Relaxed point defects in SiC (P63mc)

Each is one defect in a periodic cell, named by the atoms that it adds and removes. Nearby atoms may have rearranged, and its site needn't be the most stable one. Unless it was free, the lattice is the bulk crystal's, which may come from another functional.

One C vacancy (C47Si48, charge -4), relaxed in r2SCAN:
95
Lattice="0 0 10.0762 9.233 5.3307 0 0 10.6613 0" pbc="T T T"
Si 1.537 2.638 0.017
Si 4.621 2.671 0.006
Si 3.076 5.331 0.01
Si 6.179 5.347 0.018
Si 1.515 8.008 0.015
Si 4.607 8.001 0.003
Si 7.69 7.972 0.015
Si 3.053 10.678 0.016
Si 6.153 10.664 0.009
Si 9.231 10.654 0.004
Si 7.718 13.344 0.018
Si 9.225 5.326 0.356
C 1.545 2.679 1.888
C 4.618 2.669 1.888
C 3.077 5.328 1.892
C 6.134 5.338 1.889
C 1.545 7.972 1.888
C 4.607 8.001 1.888
C 7.673 8.016 1.888
C 3.093 10.664 1.887
C 6.153 10.665 1.892
C 9.229 10.655 1.888
C 7.688 13.311 1.889
Si 7.923 4.577 2.392
Si 9.22 6.862 2.403
Si 1.317 9.889 2.399
Si 3.059 1.769 2.499
Si 1.533 4.42 2.504
Si 4.631 4.451 2.506
Si 3.061 7.117 2.505
Si 6.163 7.1 2.499
Si 4.594 9.782 2.505
Si 7.693 9.756 2.506
Si 6.169 12.451 2.505
Si 9.229 12.454 2.499
C 3.072 1.776 4.406
C 1.536 4.448 4.408
C 4.611 4.441 4.409
C 7.686 4.439 4.414
C 3.078 7.107 4.409
C 6.154 7.106 4.406
C 9.23 7.117 4.416
C 1.544 9.769 4.414
C 4.619 9.771 4.409
C 7.692 9.777 4.409
C 6.15 12.438 4.408
C 9.23 12.442 4.406
Si 1.513 2.658 5.021
Si 4.611 2.664 5.026
Si 3.076 5.332 5.027
Si 6.175 5.314 5.019
Si 9.231 5.331 5.009
Si 1.541 8.022 5.021
Si 4.62 7.994 5.027
Si 7.715 7.988 5.02
Si 3.056 10.646 5.02
Si 6.155 10.663 5.027
Si 9.231 10.669 5.027
Si 7.688 13.354 5.02
C 1.538 2.668 6.919
C 4.617 2.668 6.922
C 3.075 5.332 6.92
C 6.151 5.335 6.919
C 9.232 5.332 6.922
C 1.538 7.992 6.918
C 4.613 7.999 6.921
C 7.688 8 6.918
C 3.079 10.662 6.919
C 6.154 10.663 6.92
C 9.231 10.66 6.921
C 7.694 13.325 6.92
Si 1.53 0.885 7.583
Si 3.072 3.549 7.561
Si 6.163 3.561 7.557
Si 1.534 6.225 7.56
Si 4.621 6.22 7.56
Si 7.702 6.217 7.58
Si 0.001 8.896 7.581
Si 3.068 8.89 7.556
Si 6.157 8.881 7.56
Si 9.231 8.876 7.556
Si 4.609 11.551 7.561
Si 7.696 11.557 7.56
C 1.551 0.898 9.44
C 1.54 6.212 9.45
C 4.609 6.223 9.448
C 7.682 6.231 9.438
C 0.003 8.869 9.438
C 6.148 8.892 9.449
C 7.692 11.545 9.449
C 3.082 3.56 9.451
C 6.161 3.559 9.454
C 3.072 8.89 9.452
C 9.232 8.88 9.452
C 4.623 11.555 9.451

One C vacancy (C47Si48, charge +2), relaxed in r2SCAN:
95
Lattice="0 0 10.0762 9.233 5.3307 0 0 10.6613 0" pbc="T T T"
C 1.538 2.655 1.878
C 4.613 2.666 1.884
C 3.071 5.336 1.881
C 6.162 5.342 1.876
C 1.523 8 1.876
C 4.614 7.997 1.884
C 7.686 7.983 1.876
C 3.066 10.67 1.878
C 6.153 10.656 1.881
C 9.23 10.663 1.885
C 7.704 13.33 1.877
Si 3.08 1.781 2.528
Si 4.606 4.434 2.527
Si 1.533 4.458 2.526
Si 3.087 7.105 2.527
Si 6.144 7.112 2.526
Si 4.625 9.764 2.526
Si 7.695 9.785 2.527
Si 6.14 12.437 2.527
Si 9.23 12.43 2.526
Si 7.593 4.386 2.562
Si 9.228 7.224 2.562
Si 1.637 9.715 2.562
C 3.079 1.78 4.413
C 1.536 4.443 4.412
C 4.615 4.444 4.413
C 7.695 4.445 4.411
C 3.073 7.109 4.413
C 6.148 7.111 4.412
C 9.231 7.104 4.413
C 1.532 9.777 4.414
C 4.613 9.775 4.413
C 7.691 9.772 4.413
C 6.154 12.439 4.413
C 9.23 12.435 4.412
Si 1.554 2.673 5.041
Si 4.619 2.669 5.043
Si 3.075 5.332 5.042
Si 6.139 5.344 5.041
Si 9.231 5.332 5.038
Si 1.534 7.98 5.041
Si 4.61 8 5.043
Si 7.675 8.003 5.041
Si 3.09 10.674 5.041
Si 6.153 10.662 5.042
Si 9.231 10.658 5.043
Si 7.695 13.309 5.041
C 1.534 2.665 6.925
C 4.614 2.666 6.925
C 3.075 5.332 6.925
C 6.155 5.33 6.925
C 9.231 5.332 6.919
C 1.538 8 6.926
C 4.615 7.997 6.925
C 7.695 7.995 6.926
C 3.075 10.661 6.926
C 6.154 10.663 6.926
C 9.231 10.663 6.925
C 7.693 13.331 6.926
Si 1.543 0.893 7.534
Si 7.688 6.222 7.533
Si 0 8.881 7.534
Si -0.001 3.56 7.552
Si 3.079 3.557 7.553
Si 6.15 3.553 7.552
Si 1.538 6.218 7.553
Si 4.612 6.222 7.553
Si 3.081 8.884 7.552
Si 6.152 8.887 7.553
Si 7.693 11.548 7.553
Si 4.619 11.552 7.553
C 3.075 3.555 9.449
C 6.152 3.554 9.448
C 1.538 6.223 9.448
C 4.617 6.22 9.449
C 3.08 8.885 9.448
C 6.157 8.884 9.448
C 9.232 8.889 9.448
C 4.615 11.55 9.45
C 7.694 11.553 9.449
C 1.546 0.894 9.46
C 7.687 6.223 9.459
C 9.232 14.21 9.46
Si 9.231 5.332 9.9
Si 1.535 2.681 10.064
Si 4.61 2.664 10.069
Si 3.075 5.333 10.066
Si 6.142 5.323 10.062
Si 1.55 7.992 10.062
Si 4.619 7.995 10.069
Si 7.694 8.011 10.062
Si 3.088 10.654 10.064
Si 6.155 10.661 10.067
Si 9.231 10.667 10.07
Si 7.679 13.322 10.063

One C vacancy (C47Si48, charge -2), loosely relaxed in r2SCAN:
95
Lattice="0 0 10.0762 9.233 5.3307 0 0 10.6613 0" pbc="T T T"
Si 1.548 2.667 0.002
Si 4.617 2.684 0.001
Si 3.062 5.348 0.006
Si 6.145 5.354 0.002
Si 1.523 8.048 0.028
Si 4.611 8.015 0.001
Si 7.681 7.996 0.002
Si 3.086 10.684 0.001
Si 6.167 10.678 0.005
Si 9.23 10.669 0.006
Si 7.705 13.375 0.028
Si 9.229 5.501 0.054
C 1.528 2.598 1.863
C 4.624 2.672 1.886
C 3.03 5.331 1.889
C 6.075 5.337 1.883
C 7.7 7.919 1.862
C 4.603 8.001 1.887
C 1.511 8.07 1.908
C 3.156 10.667 1.88
C 6.198 10.658 1.889
C 9.23 10.663 1.888
C 7.706 13.384 1.907
Si 0.022 1.199 2.296
Si 1.503 4.376 2.497
Si 4.581 4.449 2.51
Si 3.047 7.136 2.522
Si 6.15 7.1 2.495
Si 7.724 9.706 2.499
Si 4.645 9.775 2.508
Si 3.078 12.433 2.495
Si 6.177 12.458 2.52
Si 9.226 12.468 2.526
Si 7.682 4.572 2.573
Si 1.547 9.931 2.585
C 1.525 4.42 4.398
C 4.598 4.433 4.407
C 9.23 7.029 4.359
C 3.071 7.098 4.418
C 6.146 7.092 4.4
C 7.703 9.749 4.399
C 4.63 9.763 4.407
C 3.081 12.422 4.4
C 6.156 12.427 4.417
C 9.229 12.436 4.426
C 1.569 9.749 4.484
C 7.657 15.079 4.481
Si 1.506 2.62 4.984
Si 3.06 5.316 5.026
Si 6.137 5.319 5.042
Si 4.62 7.987 5.028
Si 7.722 7.95 4.984
Si 3.093 10.649 5.044
Si 6.169 10.646 5.025
Si 9.231 10.648 5.027
Si 4.61 13.318 5.027
Si 9.229 15.97 5.048
Si 1.543 7.992 5.06
Si 7.685 13.323 5.059
C 1.535 2.668 6.892
C 4.616 2.67 6.919
C 3.064 5.337 6.92
C 6.133 5.335 6.923
C 9.231 5.336 6.937
C 4.613 8 6.92
C 7.694 7.997 6.892
C 3.097 10.666 6.923
C 6.165 10.666 6.919
C 9.231 10.664 6.924
C 1.53 8.001 6.953
C 7.698 13.331 6.952
Si 1.55 0.898 7.537
Si 3.069 3.557 7.544
Si 7.681 6.228 7.537
Si 6.162 8.886 7.544
Si 9.232 8.878 7.543
Si 6.153 3.563 7.562
Si 1.53 6.229 7.57
Si 4.606 6.226 7.558
Si 3.078 8.894 7.561
Si 4.626 11.557 7.557
Si 7.7 11.558 7.569
Si 9.231 14.248 7.596
C 1.586 0.925 9.394
C -0.001 3.561 9.442
C 3.081 3.579 9.439
C 4.598 6.239 9.45
C 7.647 6.255 9.393
C 6.15 8.909 9.438
C 4.633 11.569 9.449
C 6.155 3.574 9.455
C 1.527 6.252 9.464
C 3.076 8.905 9.454
C 7.703 11.58 9.462
C 9.231 14.294 9.506

One C vacancy (C47Si48, charge -3, atomic moments summing to 0.4 μB), loosely relaxed in r2SCAN:
95
Lattice="0 0 10.0762 9.233 5.3307 0 0 10.6613 0" pbc="T T T"
Si 1.541 2.65 0.009
Si 4.618 2.674 0.004
Si 3.072 5.338 0.006
Si 6.164 5.346 0.01
Si 1.514 8.017 0.02
Si 4.606 8.002 0.002
Si 7.684 7.984 0.007
Si 3.047 10.674 0.019
Si 6.147 10.664 0.006
Si 9.227 10.656 0.002
Si 7.711 13.336 0.011
Si 9.149 5.383 0.29
C 1.566 2.696 1.881
C 4.622 2.669 1.888
C 3.08 5.34 1.89
C 6.149 5.332 1.885
C 1.534 7.997 1.896
C 4.612 7.997 1.888
C 7.691 7.998 1.883
C 3.074 10.662 1.895
C 6.146 10.654 1.89
C 9.231 10.653 1.887
C 7.682 13.284 1.884
Si 0.054 1.579 2.372
Si 7.891 15.153 2.378
Si 3.069 1.774 2.503
Si 1.539 4.433 2.507
Si 4.634 4.451 2.508
Si 3.063 7.125 2.509
Si 6.169 7.096 2.501
Si 4.592 9.775 2.508
Si 7.695 9.751 2.508
Si 1.351 9.88 2.51
Si 6.162 12.438 2.508
Si 9.229 12.443 2.504
C 0.004 1.77 4.392
C 1.538 4.444 4.408
C 4.616 4.439 4.407
C 0.002 7.107 4.409
C 3.079 7.106 4.412
C 6.156 7.105 4.404
C 1.555 9.762 4.449
C 4.619 9.771 4.41
C 7.695 9.772 4.407
C 3.077 12.436 4.408
C 6.154 12.436 4.409
C 7.699 15.101 4.395
Si 1.52 2.653 5.017
Si 0 5.333 5.028
Si 3.079 5.329 5.027
Si 6.177 5.316 5.012
Si 1.543 8.008 5.037
Si 4.621 7.993 5.027
Si 7.716 7.983 5.011
Si 0.002 10.659 5.019
Si 3.069 10.651 5.036
Si 6.157 10.661 5.027
Si 4.615 13.324 5.027
Si 7.695 13.348 5.019
C 1.536 2.665 6.919
C 4.616 2.668 6.921
C 3.075 5.334 6.919
C 6.152 5.332 6.912
C 9.228 5.333 6.924
C 1.537 7.993 6.93
C 4.613 7.998 6.92
C 7.691 7.998 6.909
C 3.079 10.665 6.929
C 6.152 10.663 6.919
C 9.231 10.66 6.921
C 7.695 13.328 6.921
Si 1.526 0.884 7.585
Si 3.073 3.553 7.556
Si 6.161 3.56 7.556
Si 1.534 6.224 7.563
Si 4.62 6.219 7.555
Si 7.696 6.22 7.566
Si -0.001 8.9 7.586
Si 3.071 8.89 7.561
Si 6.157 8.883 7.553
Si 9.231 8.878 7.553
Si 4.61 11.553 7.564
Si 7.694 11.555 7.556
C 3.08 3.565 9.446
C 4.605 6.224 9.446
C 7.661 6.242 9.424
C 6.145 8.894 9.445
C 9.23 8.882 9.449
C 7.689 11.546 9.445
C 1.533 0.893 9.456
C 6.159 3.56 9.452
C 1.533 6.222 9.455
C 3.07 8.891 9.455
C 4.613 11.557 9.455
C 9.23 14.223 9.459

One Si vacancy (C48Si47, charge -4), relaxed in r2SCAN:
95
Lattice="0 0 10.0762 9.233 5.3307 0 0 10.6613 0" pbc="T T T"
C 1.537 2.668 1.883
C 4.615 2.666 1.886
C 0 5.332 1.886
C 3.077 5.333 1.893
C 6.155 5.331 1.884
C 1.54 7.998 1.883
C 4.618 7.996 1.885
C 7.697 7.998 1.884
C 3.078 10.659 1.883
C 6.155 10.662 1.893
C 7.693 13.329 1.884
C 0 0.001 2.051
Si 0 1.724 2.494
Si 3.064 1.769 2.504
Si 1.537 4.434 2.507
Si 4.625 4.448 2.507
Si 7.739 4.471 2.493
Si 3.069 7.115 2.507
Si 6.167 7.103 2.506
Si 1.492 9.8 2.494
Si 4.607 9.776 2.507
Si 7.695 9.764 2.507
Si 6.162 12.445 2.506
Si 9.232 12.452 2.506
C -0.001 1.804 4.423
C 3.073 1.775 4.411
C 4.609 4.439 4.407
C 7.67 4.429 4.422
C 1.538 4.451 4.408
C -0.001 7.114 4.412
C 3.084 7.105 4.408
C 6.16 7.106 4.411
C 1.562 9.759 4.423
C 4.624 9.769 4.408
C 7.695 9.781 4.408
C 6.148 12.436 4.407
Si 0 0 5.023
Si 1.526 2.67 5.044
Si 4.61 2.663 5.041
Si 0.001 5.34 5.041
Si 3.078 5.332 5.04
Si 6.159 5.319 5.045
Si 1.548 8.006 5.046
Si 4.624 7.992 5.04
Si 7.707 8 5.045
Si 3.075 10.649 5.044
Si 6.157 10.663 5.04
Si 7.685 13.338 5.045
C 0.001 0.001 6.91
C 1.536 2.676 6.913
C 4.611 2.663 6.928
C 0.001 5.338 6.928
C 3.078 5.331 6.926
C 6.147 5.326 6.914
C 1.548 7.992 6.914
C 4.623 7.995 6.927
C 7.696 8.008 6.914
C 3.086 10.654 6.913
C 6.155 10.663 6.925
C 7.684 13.324 6.914
Si 1.536 0.887 7.608
Si 0.001 3.547 7.56
Si 3.069 3.548 7.577
Si 6.163 3.56 7.561
Si 1.54 6.231 7.576
Si 4.627 6.216 7.576
Si 7.701 6.218 7.61
Si 0.001 8.89 7.61
Si 3.072 8.888 7.56
Si 6.166 8.881 7.576
Si 4.607 11.546 7.577
Si 7.696 11.562 7.577
C 1.704 0.983 9.373
C 0.001 3.556 9.449
C 6.156 3.557 9.45
C 7.537 6.315 9.376
C 0.002 8.701 9.376
C 3.08 8.884 9.449
C 3.09 3.582 9.464
C 1.556 6.195 9.464
C 4.592 6.22 9.464
C 6.145 8.913 9.463
C 4.647 11.548 9.464
C 7.681 11.531 9.464
Si 1.542 2.613 10.048
Si 6.203 5.361 10.048
Si 7.694 7.945 10.048
Si 1.493 8.021 10.048
Si 3.035 10.689 10.048
Si 7.741 13.355 10.049
Si 4.619 2.668 10.063
Si 0 5.328 10.062
Si 3.079 5.334 10.074
Si 4.614 8 10.061
Si 6.157 10.662 10.074

One Si vacancy (C48Si47, charge -3, atomic moments summing to 0.5 μB), loosely relaxed in r2SCAN:
95
Lattice="0 0 10.0762 9.233 5.3307 0 0 10.6613 0" pbc="T T T"
Si 3.082 5.339 0.001
Si 6.163 10.656 0.001
C 1.54 2.668 1.886
C 4.616 2.666 1.887
C 0.002 5.333 1.886
C 3.079 5.336 1.892
C 6.156 5.329 1.888
C 1.54 8.004 1.885
C 4.618 7.998 1.887
C 7.7 7.995 1.888
C 3.078 10.662 1.885
C 6.158 10.659 1.892
C 7.691 13.329 1.886
C 9.23 5.333 2.04
Si 0.005 1.725 2.5
Si 3.066 1.771 2.508
Si 1.539 4.434 2.509
Si 4.622 4.444 2.512
Si 7.74 4.469 2.5
Si -0.001 7.12 2.506
Si 3.069 7.116 2.511
Si 6.164 7.103 2.509
Si 1.493 9.806 2.496
Si 4.607 9.779 2.509
Si 7.697 9.765 2.512
Si 6.16 12.442 2.51
C 0 1.805 4.424
C 3.072 1.775 4.412
C 4.61 4.439 4.411
C 7.671 4.43 4.424
C 1.538 4.451 4.408
C 3.083 7.107 4.409
C 6.159 7.105 4.412
C 1.561 9.762 4.421
C 4.622 9.77 4.408
C 7.695 9.779 4.411
C 6.148 12.435 4.409
C 9.232 12.445 4.409
Si 0.003 0.003 5.012
Si 1.529 2.671 5.043
Si 4.608 2.661 5.04
Si 0.002 5.34 5.038
Si 3.077 5.333 5.038
Si 6.158 5.319 5.041
Si 1.546 8.007 5.04
Si 4.623 7.995 5.038
Si 7.707 7.998 5.042
Si 3.075 10.651 5.042
Si 6.155 10.661 5.038
Si 7.684 13.335 5.039
C 1.536 2.677 6.913
C 4.609 2.662 6.929
C 0 5.337 6.927
C 3.076 5.333 6.925
C 6.146 5.325 6.917
C 1.544 7.995 6.915
C 4.62 7.995 6.926
C 7.694 8.003 6.918
C 0.008 10.664 6.909
C 3.086 10.654 6.913
C 6.156 10.661 6.925
C 7.683 13.323 6.913
Si 1.547 0.894 7.608
Si 0.004 3.549 7.559
Si 3.067 3.55 7.575
Si 6.156 3.553 7.558
Si 1.539 6.232 7.568
Si 4.622 6.217 7.568
Si 7.705 6.208 7.57
Si 3.073 8.891 7.559
Si 6.164 8.881 7.567
Si 4.607 11.543 7.574
Si 7.695 11.558 7.57
Si 9.228 14.225 7.577
C 1.693 0.98 9.379
C 7.54 6.294 9.375
C 9.218 14.05 9.374
C 6.15 14.209 9.45
C 0.009 3.558 9.451
C 3.088 3.586 9.463
C 1.551 6.22 9.459
C 4.606 6.223 9.458
C 3.082 8.889 9.45
C 6.159 8.889 9.458
C 4.647 11.539 9.463
C 7.688 11.534 9.46
Si 1.548 2.616 10.055
Si 0.004 5.332 10.067
Si 6.178 5.33 10.069
Si 1.513 8.034 10.064
Si 4.614 8 10.068
Si 7.717 7.964 10.07
Si 3.035 10.694 10.053
Si 4.611 13.322 10.067
Si 7.713 13.344 10.064

One interstitial C atom (C49Si48, charge +2), loosely relaxed in r2SCAN:
97
Lattice="0 0 10.0762 9.233 5.3307 0 0 10.6613 0" pbc="T T T"
C 8.779 5.075 1.484
C 1.583 2.719 1.887
C 4.62 2.667 1.888
C 0.005 5.344 1.888
C 3.07 5.348 1.875
C 6.086 5.338 1.873
C 1.545 8.015 1.891
C 4.63 7.995 1.888
C 7.711 7.99 1.892
C 6.169 10.648 1.877
C 3.151 10.675 1.886
C 7.668 13.267 1.873
C 0.446 10.912 2.238
Si 3.099 1.79 2.536
Si 7.44 4.298 2.549
Si 4.564 4.438 2.523
Si 1.552 4.494 2.525
Si 0.002 7.111 2.531
Si 3.097 7.099 2.52
Si 6.156 7.107 2.534
Si 4.67 9.76 2.525
Si 7.698 9.794 2.522
Si 6.127 12.398 2.523
Si 0.051 2.037 2.644
Si 1.794 9.688 2.644
C 3.076 1.778 4.424
C 4.611 4.439 4.409
C 1.543 4.453 4.415
C 0.006 7.111 4.416
C 3.088 7.106 4.41
C 6.16 7.11 4.418
C 4.626 9.773 4.415
C 7.695 9.782 4.411
C 6.15 12.434 4.41
C 7.69 15.1 4.389
C 0.002 1.815 4.475
C 1.575 9.757 4.475
Si 4.62 2.667 5.046
Si 0.002 5.333 5.044
Si 3.082 5.334 5.045
Si 6.14 5.336 5.035
Si 4.62 7.998 5.046
Si 0.006 10.663 5.029
Si 6.158 10.663 5.048
Si 7.692 13.308 5.035
Si 1.564 2.691 5.07
Si 1.553 7.967 5.059
Si 7.673 8.024 5.061
Si 3.112 10.674 5.071
C 1.544 2.677 6.94
C 4.617 2.666 6.928
C 0.001 5.333 6.926
C 3.078 5.329 6.926
C 6.146 5.325 6.91
C 9.224 5.329 6.921
C 1.551 7.983 6.926
C 4.615 7.996 6.927
C 7.687 8.014 6.928
C 3.085 10.663 6.942
C 6.15 10.661 6.929
C 7.685 13.319 6.91
Si 1.553 0.901 7.535
Si 6.153 3.551 7.548
Si 7.662 6.24 7.504
Si 0.001 8.849 7.5
Si 7.691 11.54 7.549
Si -0.001 3.562 7.558
Si 3.087 3.559 7.564
Si 1.542 6.21 7.561
Si 4.609 6.221 7.55
Si 3.083 8.882 7.56
Si 6.146 8.889 7.563
Si 4.622 11.556 7.564
C 4.603 6.219 9.442
C 7.639 6.247 9.395
C 7.688 11.538 9.441
C 6.155 14.212 9.446
C 9.228 14.163 9.392
C 1.524 0.885 9.451
C 3.077 3.549 9.455
C 1.537 6.222 9.455
C 3.079 8.884 9.454
C 6.152 8.882 9.458
C 9.231 8.892 9.453
C 4.613 11.549 9.456
Si 9.174 5.303 9.743
Si 6.12 5.325 10.049
Si 7.677 13.299 10.05
Si 1.531 2.679 10.067
Si 4.612 2.662 10.074
Si 3.069 5.33 10.065
Si 1.548 7.995 10.064
Si 4.617 7.991 10.073
Si 7.697 8.011 10.064
Si 3.081 10.652 10.067
Si 6.153 10.656 10.066
Si 9.232 10.67 10.073

One interstitial C atom (C49Si48, charge +4), loosely relaxed in r2SCAN:
97
Lattice="0 0 10.0762 9.233 5.3307 0 0 10.6613 0" pbc="T T T"
C 1.539 2.68 1.852
C 4.617 2.665 1.887
C -0.001 5.337 1.875
C 3.076 5.338 1.876
C 6.148 5.325 1.877
C 9.219 5.321 1.852
C 1.536 7.995 1.888
C 4.622 7.991 1.875
C 7.693 7.994 1.888
C 3.09 10.653 1.851
C 6.16 10.656 1.876
C 7.686 13.322 1.877
Si 0.005 1.772 2.373
Si 3.071 1.772 2.372
Si 1.537 9.778 2.374
Si 4.606 4.447 2.491
Si 7.673 4.429 2.482
Si 1.537 4.465 2.48
Si 3.084 7.112 2.491
Si 6.152 7.095 2.49
Si 4.634 9.759 2.481
Si 7.701 9.777 2.49
Si 6.154 12.426 2.491
Si 9.221 12.442 2.491
C 1.539 11.547 4.31
C 0.246 1.635 4.361
C 4.58 4.428 4.395
C 7.636 4.409 4.386
C 1.537 4.507 4.386
C 3.083 7.145 4.394
C 6.179 7.08 4.394
C 4.673 9.738 4.386
C 7.729 9.76 4.393
C 1.54 10.048 4.364
C 2.84 12.3 4.365
C 6.124 12.413 4.395
C 9.222 12.472 4.395
Si 6.129 5.314 5.045
Si 3.078 5.36 5.044
Si 4.639 7.98 5.043
Si 6.181 10.647 5.044
Si 9.232 10.69 5.043
Si 7.667 13.311 5.045
Si 4.691 2.708 5.076
Si 1.54 2.866 5.137
Si 9.057 5.229 5.138
Si 1.537 7.905 5.076
Si 7.606 8.044 5.079
Si 3.254 10.561 5.138
C 1.538 2.685 6.948
C 4.595 2.652 6.915
C 0.001 5.341 6.915
C 3.076 5.34 6.916
C 6.146 5.323 6.917
C 9.216 5.321 6.949
C 1.538 8.021 6.914
C 4.625 7.99 6.915
C 7.715 7.982 6.914
C 3.095 10.651 6.948
C 6.164 10.655 6.916
C 7.685 13.322 6.917
Si 1.54 0.889 7.548
Si 3.087 3.577 7.572
Si 1.54 6.215 7.557
Si 4.616 6.218 7.56
Si 7.669 6.214 7.572
Si 3.095 8.865 7.572
Si 6.151 8.887 7.558
Si 9.225 8.908 7.571
Si 4.642 11.545 7.573
Si 7.694 11.549 7.56
Si 6.159 14.216 7.559
Si 9.217 14.196 7.572
C 1.54 0.889 9.432
C 3.085 3.56 9.445
C 6.152 3.551 9.444
C 1.539 6.223 9.443
C 4.617 6.218 9.441
C 7.685 6.22 9.445
C 3.081 8.874 9.444
C 6.159 8.882 9.443
C 9.226 8.891 9.444
C 7.695 11.55 9.441
C 4.627 11.552 9.446
C 9.23 14.207 9.445
Si 1.538 2.679 10.027
Si 9.22 5.324 10.028
Si 3.09 10.653 10.027
Si 4.618 2.666 10.055
Si 3.08 5.339 10.062
Si 6.144 5.328 10.063
Si 1.538 7.994 10.055
Si 4.622 7.986 10.062
Si 7.692 7.996 10.055
Si 6.166 10.659 10.062
Si 9.228 10.67 10.063
Si 7.688 13.318 10.063

One interstitial C atom (C49Si48, charge -2), loosely relaxed in r2SCAN:
97
Lattice="0 0 10.0762 9.233 5.3307 0 0 10.6613 0" pbc="T T T"
Si 4.611 2.672 0.009
Si 3.063 5.323 0.003
Si 6.139 5.345 0
Si 1.544 8.002 0.001
Si 4.609 8.001 0.004
Si 3.072 10.657 0.001
Si 6.154 10.681 0.001
Si 9.226 10.668 0.01
C 8.804 5.61 1.63
C 1.525 2.651 1.877
C 4.595 2.657 1.894
C 3.059 5.285 1.882
C 6.058 5.328 1.885
C 1.62 7.912 1.872
C 4.621 7.995 1.89
C 7.628 8.102 1.871
C 3.164 10.636 1.878
C 6.172 10.705 1.88
C 9.232 10.684 1.895
C 7.701 13.347 1.874
Si 1.521 4.433 2.513
Si 4.578 4.426 2.515
Si 7.664 4.472 2.503
Si 3.11 7.04 2.511
Si 6.148 7.106 2.506
Si 0.022 7.159 2.526
Si 9.154 7.173 2.472
Si 4.678 9.778 2.512
Si 7.68 9.828 2.512
Si 3.05 12.4 2.526
Si 6.155 12.464 2.51
Si 1.837 9.587 2.67
C 0.332 10.355 2.741
C 1.534 4.444 4.41
C 4.589 4.424 4.409
C 7.589 4.433 4.413
C 0.014 7.13 4.424
C 3.106 7.059 4.411
C 6.155 7.107 4.407
C 9.196 7.183 4.376
C 4.67 9.771 4.412
C 7.696 9.803 4.406
C 3.066 12.415 4.423
C 6.151 12.439 4.408
C 1.749 9.65 4.561
Si 0.06 10.613 4.636
Si 1.509 2.657 5.02
Si 0.002 5.343 5.03
Si 3.076 5.306 5.037
Si 6.125 5.324 5.036
Si 4.627 7.989 5.027
Si 7.689 8.018 5.025
Si 6.175 10.674 5.036
Si 4.609 13.32 5.031
Si 7.683 13.358 5.028
Si 1.591 7.943 5.095
Si 3.148 10.643 5.094
C 0.002 0 6.848
C 1.53 2.664 6.912
C 4.615 2.666 6.923
C 3.069 5.321 6.929
C 6.127 5.337 6.912
C 4.611 7.999 6.919
C 7.68 8.016 6.904
C 6.159 10.675 6.928
C 9.231 10.665 6.923
C 7.691 13.334 6.919
C 1.544 7.966 6.965
C 3.108 10.671 6.961
Si 6.154 3.567 7.549
Si 7.694 6.221 7.481
Si 0.005 8.913 7.523
Si 9.224 8.882 7.545
Si 1.519 11.534 7.518
Si 3.07 3.544 7.552
Si 1.535 6.206 7.577
Si 4.607 6.222 7.558
Si 3.078 8.885 7.562
Si 6.149 8.893 7.551
Si 4.625 11.562 7.576
Si 7.699 11.563 7.556
C 3.07 3.55 9.445
C 6.15 3.563 9.448
C 4.591 6.227 9.448
C 7.631 6.262 9.358
C 0.007 8.897 9.438
C 3.079 8.887 9.45
C 6.136 8.908 9.441
C 9.224 8.891 9.446
C 1.539 11.549 9.427
C 7.696 11.562 9.448
C 1.53 6.214 9.458
C 4.617 11.563 9.459
Si 9.163 5.382 9.977
Si 1.525 2.652 10.07
Si 7.669 8.01 10.064
Si 7.701 13.35 10.075

One interstitial C atom (C49Si48, charge -4), loosely relaxed in r2SCAN:
97
Lattice="0 0 10.0762 9.233 5.3307 0 0 10.6613 0" pbc="T T T"
Si 3.08 5.311 -0.001
Si 6.168 5.341 -0.001
Si 1.538 7.996 0.013
Si 4.599 8.002 -0.001
Si 7.694 7.996 0.013
Si 9.229 10.642 -0.001
Si 6.141 10.672 -0.001
Si 4.616 13.325 0.011
Si 7.709 13.332 -0.001
C 1.538 2.701 1.837
C 9.201 5.312 1.837
C 3.109 10.643 1.837
C 4.61 2.661 1.883
C 3.089 5.323 1.88
C 6.155 5.342 1.881
C 1.541 8.001 1.884
C 4.607 7.989 1.881
C 7.7 7.994 1.884
C 6.155 10.675 1.88
C 9.222 10.656 1.881
C 7.705 13.321 1.881
Si 1.538 4.42 2.499
Si 4.628 4.425 2.516
Si 7.712 4.452 2.497
Si 0.02 7.105 2.516
Si 3.059 7.101 2.515
Si 6.163 7.126 2.516
Si 4.598 9.783 2.499
Si 7.679 9.759 2.515
Si 6.148 12.457 2.516
Si 0.091 1.724 2.67
Si 2.992 1.727 2.661
Si 1.539 9.878 2.668
C 1.529 0.886 3.801
C 1.536 4.38 4.386
C 4.695 4.49 4.409
C 7.745 4.471 4.386
C 3.083 7.006 4.407
C 6.07 7.153 4.409
C 4.562 9.801 4.386
C 7.609 9.828 4.407
C 9.232 12.343 4.409
C 6.238 12.481 4.409
C 8.935 7.283 4.522
C 1.543 9.43 4.52
C 3.371 12.605 4.516
Si 0.14 0.081 4.915
Si 1.538 2.49 4.906
Si 2.926 10.749 4.906
Si 3.094 5.253 5.009
Si 6.209 5.382 5.009
Si 4.542 8.017 5.009
Si 9.215 10.587 5.009
Si 6.097 10.713 5.009
Si 7.767 13.347 5.009
Si 1.542 7.789 5.08
Si 7.513 8.102 5.081
Si 4.791 13.426 5.078
C 0.017 0.01 6.882
C 1.538 2.642 6.883
C 3.083 5.305 6.911
C 6.174 5.347 6.91
C 4.593 8.002 6.911
C 9.227 10.638 6.911
C 3.058 10.672 6.884
C 6.136 10.678 6.911
C 7.717 13.334 6.91
C 1.539 7.925 6.959
C 7.633 8.031 6.959
C 4.675 13.36 6.958
Si 3.082 3.526 7.522
Si 4.616 6.218 7.533
Si 7.714 6.237 7.523
Si 0.026 8.892 7.522
Si 3.053 8.893 7.521
Si 9.229 8.858 7.521
Si 1.539 11.549 7.53
Si 7.694 11.549 7.533
Si 4.595 11.566 7.522
Si 6.19 3.573 7.566
Si 1.539 6.177 7.569
Si 6.12 8.905 7.569
C 1.538 0.887 9.435
C 3.084 3.546 9.425
C 4.616 6.218 9.437
C 7.695 6.228 9.425
C 0.009 8.88 9.425
C 3.069 8.881 9.425
C 9.226 8.878 9.424
C 7.694 11.549 9.437
C 4.614 11.557 9.426
C 6.174 3.564 9.457
C 1.539 6.195 9.458
C 6.136 8.896 9.458
Si -0.001 -0.001 10.073
Si 1.537 2.664 10.072
Si 3.076 10.66 10.072
